Relaxed structures from a DFT study of CHCCCHO adsorbed on Mo(110)

They can include metastable forms and reference structures, such as a clean host or a free molecule. Learned potentials proposed many of the starting structures, and made any amorphous part.

A slab (C4H2Mo64O), relaxed in rev-vdW-DF2 with the first 32 atoms held:
71
Lattice="10.9074 0 0 -3.6358 10.2836 0 0 0 22.5" pbc="T T F"
Mo 0 0 6
Mo 2.727 0 6
Mo 5.454 0 6
Mo 8.181 0 6
Mo -0.909 2.571 6
Mo 1.818 2.571 6
Mo 4.545 2.571 6
Mo 7.272 2.571 6
Mo -1.818 5.142 6
Mo 0.909 5.142 6
Mo 3.636 5.142 6
Mo 6.363 5.142 6
Mo -2.727 7.713 6
Mo 0 7.713 6
Mo 2.727 7.713 6
Mo 5.454 7.713 6
Mo 0.909 1.285 8.226
Mo 3.636 1.285 8.226
Mo 6.363 1.285 8.226
Mo 9.089 1.285 8.226
Mo 0 3.856 8.226
Mo 2.727 3.856 8.226
Mo 5.454 3.856 8.226
Mo 8.181 3.856 8.226
Mo -0.909 6.427 8.226
Mo 1.818 6.427 8.226
Mo 4.545 6.427 8.226
Mo 7.272 6.427 8.226
Mo -1.818 8.998 8.226
Mo 0.909 8.998 8.226
Mo 3.636 8.998 8.226
Mo 6.363 8.998 8.226
Mo 4.563 2.602 10.424
Mo 3.648 5.158 10.442
Mo 7.265 10.261 10.449
Mo 2.719 0.005 10.511
Mo 5.463 0.007 10.457
Mo -0.902 2.555 10.474
Mo 1.834 2.56 10.489
Mo 7.279 2.571 10.455
Mo 0.921 5.132 10.462
Mo 6.368 5.148 10.461
Mo 9.083 5.145 10.453
Mo -0.009 7.726 10.473
Mo 2.718 7.718 10.459
Mo 5.449 7.707 10.462
Mo 8.17 7.705 10.455
Mo 4.546 10.276 10.459
Mo 3.733 1.278 12.643
Mo 6.385 1.27 12.606
Mo 9.064 1.275 12.609
Mo 5.465 3.848 12.58
Mo 8.169 3.845 12.608
Mo -0.054 3.893 12.626
Mo -0.913 6.389 12.572
Mo 1.807 6.415 12.59
Mo 4.525 6.396 12.588
Mo 7.256 6.421 12.593
Mo 3.613 8.996 12.598
Mo 6.383 8.989 12.599
Mo 0.84 1.219 12.739
Mo 2.735 3.853 12.666
Mo 0.947 8.906 12.695
Mo -1.865 8.971 12.677
C 2.318 2.172 14.106
C 1.194 3.053 14.149
C 2.338 0.774 14.323
O -0.388 8.876 14.336
C -0.239 10.206 14.669
H 0.72 3.221 15.131
H 4.122 0.133 15.463

A slab (C4H2Mo64O), relaxed in rev-vdW-DF2 with the first 32 atoms held:
71
Lattice="10.9074 0 0 -3.6358 10.2836 0 0 0 22.5" pbc="T T F"
Mo 0 0 6
Mo 2.727 0 6
Mo 5.454 0 6
Mo 8.181 0 6
Mo -0.909 2.571 6
Mo 1.818 2.571 6
Mo 4.545 2.571 6
Mo 7.272 2.571 6
Mo -1.818 5.142 6
Mo 0.909 5.142 6
Mo 3.636 5.142 6
Mo 6.363 5.142 6
Mo -2.727 7.713 6
Mo 0 7.713 6
Mo 2.727 7.713 6
Mo 5.454 7.713 6
Mo 0.909 1.285 8.226
Mo 3.636 1.285 8.226
Mo 6.363 1.285 8.226
Mo 9.089 1.285 8.226
Mo 0 3.856 8.226
Mo 2.727 3.856 8.226
Mo 5.454 3.856 8.226
Mo 8.181 3.856 8.226
Mo -0.909 6.427 8.226
Mo 1.818 6.427 8.226
Mo 4.545 6.427 8.226
Mo 7.272 6.427 8.226
Mo -1.818 8.998 8.226
Mo 0.909 8.998 8.226
Mo 3.636 8.998 8.226
Mo 6.363 8.998 8.226
Mo 4.571 2.607 10.415
Mo 8.179 7.696 10.439
Mo 7.262 10.25 10.436
Mo 2.724 0.004 10.491
Mo -0.902 2.566 10.472
Mo 1.835 2.569 10.477
Mo 7.283 2.577 10.455
Mo -1.814 5.147 10.465
Mo 0.917 5.133 10.474
Mo 3.649 5.153 10.452
Mo 6.37 5.151 10.467
Mo -0.009 7.725 10.487
Mo 2.72 7.719 10.461
Mo 5.448 7.709 10.466
Mo 1.827 10.281 10.465
Mo 4.542 10.282 10.459
Mo 0.806 1.315 12.642
Mo 3.761 1.275 12.628
Mo 6.371 1.279 12.615
Mo 9.055 1.283 12.605
Mo 5.462 3.845 12.583
Mo 8.184 3.854 12.605
Mo -0.907 6.413 12.603
Mo 1.822 6.415 12.6
Mo 4.518 6.385 12.598
Mo 7.254 6.438 12.584
Mo 3.61 8.997 12.61
Mo 6.385 8.996 12.59
Mo 2.713 3.823 12.694
Mo -0.033 3.915 12.652
Mo 0.978 8.908 12.712
Mo -1.852 9.028 12.694
C 2.26 2.012 14.085
C 2.583 0.653 14.222
C 1.205 2.973 14.199
O -0.447 8.666 14.346
C -1.282 9.671 14.795
H 0.753 3.166 15.186
H -1.888 9.434 15.673

A slab (C4H2Mo64O), relaxed in rev-vdW-DF2 with the first 32 atoms held:
71
Lattice="10.9074 0 0 -3.6358 10.2836 0 0 0 22.5" pbc="T T F"
Mo 0 0 6
Mo 2.727 0 6
Mo 5.454 0 6
Mo 8.181 0 6
Mo -0.909 2.571 6
Mo 1.818 2.571 6
Mo 4.545 2.571 6
Mo 7.272 2.571 6
Mo -1.818 5.142 6
Mo 0.909 5.142 6
Mo 3.636 5.142 6
Mo 6.363 5.142 6
Mo -2.727 7.713 6
Mo 0 7.713 6
Mo 2.727 7.713 6
Mo 5.454 7.713 6
Mo 0.909 1.285 8.226
Mo 3.636 1.285 8.226
Mo 6.363 1.285 8.226
Mo 9.089 1.285 8.226
Mo 0 3.856 8.226
Mo 2.727 3.856 8.226
Mo 5.454 3.856 8.226
Mo 8.181 3.856 8.226
Mo -0.909 6.427 8.226
Mo 1.818 6.427 8.226
Mo 4.545 6.427 8.226
Mo 7.272 6.427 8.226
Mo -1.818 8.998 8.226
Mo 0.909 8.998 8.226
Mo 3.636 8.998 8.226
Mo 6.363 8.998 8.226
Mo -0.893 2.587 10.439
Mo 2.735 7.7 10.449
Mo -0.919 10.264 10.435
Mo 1.8 10.261 10.432
Mo 0.009 0 10.46
Mo 8.169 0.007 10.49
Mo 1.839 2.569 10.47
Mo 4.543 2.56 10.483
Mo 7.284 2.582 10.487
Mo -1.813 5.142 10.473
Mo 0.917 5.142 10.46
Mo 3.628 5.143 10.462
Mo 6.37 5.153 10.452
Mo -2.727 7.714 10.461
Mo -0.004 7.695 10.467
Mo 5.453 7.718 10.461
Mo 0.917 1.28 12.608
Mo 0.025 3.822 12.584
Mo 5.468 4.023 12.63
Mo -0.923 6.382 12.592
Mo 1.862 6.42 12.604
Mo 7.282 6.43 12.592
Mo 4.548 6.501 12.619
Mo 6.45 8.948 12.629
Mo -1.8 9.019 12.602
Mo 0.899 9.004 12.55
Mo 6.259 1.174 12.674
Mo 9.205 1.242 12.679
Mo 3.63 1.309 12.682
Mo 8.107 3.753 12.711
Mo 2.707 3.935 12.655
Mo 3.708 9.026 12.672
C 7.705 1.972 14.07
O 4.059 2.849 14.123
C 6.504 2.798 14.137
C 7.754 0.513 14.179
C 5.252 2.163 14.515
H 7.713 0.01 15.156
H 5.125 1.596 15.446
